Relaxed structures: Fm-3m MgO(100) on P63/mmc LiNbO2(0001)

5 cells of MgO(100) on 6 of LiNbO2(0001), with [011] along [2-1-10]; the film is strained by +1.7% and −2.1% in the plane and +0.3% along its normal. The learned potential PET-MAD placed the film on the substrate, for up to three pairs of terminations. DFT then relaxed up to 6 Å on each side of the interface, with the rest of the substrate held and the rest of the film rigid, and the same atoms of each slab alone.

The interface (24 Li, 45 Mg, 24 Nb and 93 O atoms), relaxed in r2SCAN+rVV10:
186
Lattice="-1.4481 2.5081 0 -13.0327 -7.5244 0 0 0 51.84" pbc="T T F"
Li -14.437 -4.994 6.614
Li -10.092 -2.486 6.614
Li -5.748 0.023 6.614
O -10.107 -4.165 7.448
O -5.763 -1.656 7.448
O -1.418 0.852 7.448
O -13.052 -4.193 7.522
O -8.707 -1.685 7.522
O -4.363 0.823 7.522
Nb -13.02 -5.847 8.835
Nb -11.595 -3.351 8.772
Nb -8.675 -3.339 8.835
Nb -7.25 -0.843 8.772
Nb -4.331 -0.831 8.835
Nb -2.906 1.665 8.772
O -13.016 -4.172 10.146
O -10.148 -4.187 10.111
O -8.672 -1.664 10.146
O -5.804 -1.679 10.111
O -4.328 0.844 10.146
O -1.46 0.829 10.111
Li -11.572 -5.011 11.379
Li -10.136 -2.514 11.385
Li -7.228 -2.503 11.379
Li -5.792 -0.006 11.385
Li -2.884 0.005 11.379
Li -1.448 2.502 11.385
O -13.033 -5.852 12.649
O -10.137 -5.852 12.649
O -8.688 -3.344 12.649
O -5.792 -3.344 12.649
O -4.344 -0.836 12.649
O -1.448 -0.836 12.649
Nb -11.585 -6.688 13.973
Nb -10.136 -4.18 13.973
Nb -7.24 -4.18 13.973
Nb -5.792 -1.672 13.973
Nb -2.896 -1.672 13.973
Nb -1.448 0.836 13.973
O -13.033 -5.852 15.297
O -10.137 -5.852 15.297
O -8.688 -3.344 15.297
O -5.792 -3.344 15.297
O -4.344 -0.836 15.297
O -1.448 -0.836 15.297
Li -11.585 -5.016 16.565
Li -8.688 -5.016 16.565
Li -7.24 -2.508 16.565
Li -4.344 -2.508 16.565
Li -2.896 0 16.565
Li 0 0 16.565
O -11.585 -6.688 17.832
O -10.136 -4.18 17.832
O -7.24 -4.18 17.832
O -5.792 -1.672 17.832
O -2.896 -1.672 17.832
O -1.448 0.836 17.832
Nb -13.033 -5.852 19.156
Nb -10.137 -5.852 19.156
Nb -8.688 -3.344 19.156
Nb -5.792 -3.344 19.156
Nb -4.344 -0.836 19.156
Nb -1.448 -0.836 19.156
O -11.585 -6.688 20.48
O -10.136 -4.18 20.48
O -7.24 -4.18 20.48
O -5.792 -1.672 20.48
O -2.896 -1.672 20.48
O -1.448 0.836 20.48
Li -7.247 -2.511 21.696
Li -4.338 -2.503 21.686
Li -2.874 0.008 21.74
Li -11.583 -5.011 21.784
Li -10.159 -2.521 21.752
Li -0.009 -0.003 21.795
O -5.805 -3.35 22.903
O -4.321 -0.822 22.919
O -8.736 -3.37 22.985
O -13.054 -5.863 23.104
O -10.149 -5.859 23.095
O -1.413 -0.814 23.082
Nb -5.793 -1.672 24.207
Nb -7.242 -4.18 24.258
Nb -2.923 -1.686 24.272
Nb -11.598 -6.694 24.409
Nb -10.113 -4.165 24.41
Nb -1.465 0.828 24.46
O -5.778 -3.335 25.539
O -4.42 -0.878 25.518
O -8.589 -3.286 25.591
O -13.021 -5.844 25.73
O -10.117 -5.84 25.781
O -1.577 -0.909 25.774
Li -7.032 -2.386 26.499
Li -11.603 -5.024 26.594
Li -3.175 -0.158 26.563
Mg -4.426 -2.551 28.32
O -6.511 -2.082 28.35
Mg -12.3 -7.097 28.428
Mg -9.608 -5.543 28.424
O -11.674 -5.064 28.422
O -3.797 -0.516 28.372
O -9.076 -3.564 28.537
Mg -1.739 -1 28.532
O -1.242 0.959 28.532
Mg -7.12 -4.106 28.554
Mg -11.675 -5.064 30.542
O -4.434 -2.555 30.479
Mg -6.451 -2.048 30.528
Mg -3.855 -0.549 30.522
O -12.242 -7.064 30.57
O -9.658 -5.572 30.572
O -7.027 -4.053 30.578
Mg -9.093 -3.573 30.592
O -1.834 -1.055 30.578
Mg -1.228 0.968 30.589
Mg -4.431 -2.554 32.649
O -6.449 -2.046 32.645
O -3.864 -0.555 32.645
Mg -12.245 -7.065 32.664
Mg -9.655 -5.57 32.665
O -11.673 -5.063 32.67
Mg -7.033 -4.056 32.658
O -9.064 -3.557 32.666
Mg -1.831 -1.053 32.657
O -1.249 0.956 32.667
O -12.252 -7.069 34.762
O -9.645 -5.564 34.762
Mg -11.673 -5.063 34.762
O -7.039 -4.059 34.762
Mg -9.066 -3.558 34.762
O -4.432 -2.555 34.762
Mg -6.46 -2.053 34.762
O -1.826 -1.05 34.762
Mg -3.853 -0.548 34.762
Mg -1.247 0.957 34.762
Mg -12.252 -7.069 36.861
Mg -9.645 -5.564 36.861
O -11.673 -5.063 36.861
Mg -7.039 -4.059 36.861
O -9.066 -3.558 36.861
Mg -4.432 -2.555 36.861
O -6.46 -2.053 36.861
Mg -1.826 -1.05 36.861
O -3.853 -0.548 36.861
O -1.247 0.957 36.861
O -12.252 -7.069 38.959
O -9.645 -5.564 38.959
Mg -11.673 -5.063 38.959
O -7.039 -4.059 38.959
Mg -9.066 -3.558 38.959
O -4.432 -2.555 38.959
Mg -6.46 -2.053 38.959
O -1.826 -1.05 38.959
Mg -3.853 -0.548 38.959
Mg -1.247 0.957 38.959
O -11.675 -5.064 41.042
O -9.068 -3.559 41.042
O -6.462 -2.054 41.042
O -3.855 -0.549 41.042
O -1.249 0.956 41.042
Mg -12.254 -7.071 41.06
Mg -9.648 -5.566 41.06
Mg -7.041 -4.061 41.06
Mg -4.435 -2.556 41.06
Mg -1.828 -1.051 41.06
O -12.255 -7.071 43.137
O -9.649 -5.566 43.137
O -7.042 -4.061 43.137
O -4.436 -2.556 43.137
O -1.829 -1.051 43.137
Mg -11.676 -5.065 43.155
Mg -9.069 -3.56 43.155
Mg -6.463 -2.055 43.155
Mg -3.856 -0.55 43.155
Mg -1.25 0.955 43.155
Mg -12.255 -7.072 45.244
Mg -9.649 -5.567 45.244
Mg -7.042 -4.062 45.244
Mg -4.436 -2.557 45.244
Mg -1.829 -1.052 45.244
O -11.676 -5.065 45.26
O -9.069 -3.56 45.26
O -6.463 -2.055 45.26
O -3.856 -0.55 45.26
O -1.25 0.955 45.26

The strained slab of Fm-3m MgO(100) alone (45 Mg and 45 O atoms), relaxed in r2SCAN+rVV10:
90
Lattice="-1.4481 2.5081 0 -13.0327 -7.5244 0 0 0 30.24" pbc="T T F"
Mg -12.251 -7.068 6.731
Mg -9.644 -5.563 6.731
O -11.672 -5.062 6.69
Mg -7.038 -4.059 6.731
O -9.065 -3.557 6.69
Mg -4.431 -2.554 6.731
O -6.459 -2.052 6.69
Mg -1.825 -1.049 6.731
O -3.852 -0.547 6.69
O -1.246 0.958 6.69
O -12.251 -7.068 8.819
O -9.644 -5.563 8.819
Mg -11.672 -5.062 8.812
O -7.038 -4.059 8.819
Mg -9.065 -3.557 8.812
O -4.431 -2.554 8.819
Mg -6.459 -2.052 8.812
O -1.825 -1.049 8.819
Mg -3.852 -0.547 8.812
Mg -1.245 0.958 8.812
Mg -12.251 -7.068 10.92
Mg -9.644 -5.563 10.92
O -11.671 -5.062 10.919
Mg -7.038 -4.058 10.92
O -9.065 -3.557 10.919
Mg -4.431 -2.553 10.92
O -6.458 -2.052 10.919
Mg -1.825 -1.049 10.92
O -3.852 -0.547 10.919
O -1.245 0.958 10.919
O -12.25 -7.068 13.022
O -9.644 -5.563 13.022
Mg -11.671 -5.061 13.022
O -7.037 -4.058 13.022
Mg -9.065 -3.557 13.022
O -4.431 -2.553 13.022
Mg -6.458 -2.052 13.022
O -1.824 -1.048 13.022
Mg -3.852 -0.547 13.022
Mg -1.245 0.958 13.022
Mg -12.25 -7.068 15.12
Mg -9.644 -5.563 15.12
O -11.671 -5.061 15.12
Mg -7.037 -4.058 15.12
O -9.065 -3.557 15.12
Mg -4.431 -2.553 15.12
O -6.458 -2.052 15.12
Mg -1.824 -1.048 15.12
O -3.852 -0.547 15.12
O -1.245 0.958 15.12
O -12.25 -7.068 17.219
O -9.644 -5.563 17.219
Mg -11.671 -5.061 17.219
O -7.037 -4.058 17.219
Mg -9.065 -3.557 17.219
O -4.431 -2.553 17.219
Mg -6.458 -2.052 17.219
O -1.824 -1.048 17.219
Mg -3.852 -0.547 17.219
Mg -1.245 0.958 17.219
Mg -12.253 -7.069 19.319
Mg -9.646 -5.565 19.319
O -11.673 -5.062 19.302
Mg -7.04 -4.06 19.319
O -9.067 -3.558 19.302
Mg -4.433 -2.555 19.319
O -6.46 -2.053 19.302
Mg -1.827 -1.05 19.319
O -3.854 -0.548 19.302
O -1.247 0.957 19.302
O -12.254 -7.07 21.396
O -9.647 -5.565 21.396
Mg -11.674 -5.063 21.415
O -7.041 -4.06 21.396
Mg -9.068 -3.558 21.415
O -4.434 -2.555 21.396
Mg -6.461 -2.054 21.415
O -1.828 -1.05 21.396
Mg -3.855 -0.549 21.415
Mg -1.248 0.956 21.415
Mg -12.254 -7.071 23.504
Mg -9.647 -5.566 23.504
O -11.674 -5.064 23.52
Mg -7.041 -4.061 23.504
O -9.068 -3.559 23.52
Mg -4.434 -2.556 23.504
O -6.461 -2.054 23.52
Mg -1.828 -1.051 23.504
O -3.855 -0.549 23.52
O -1.248 0.956 23.52
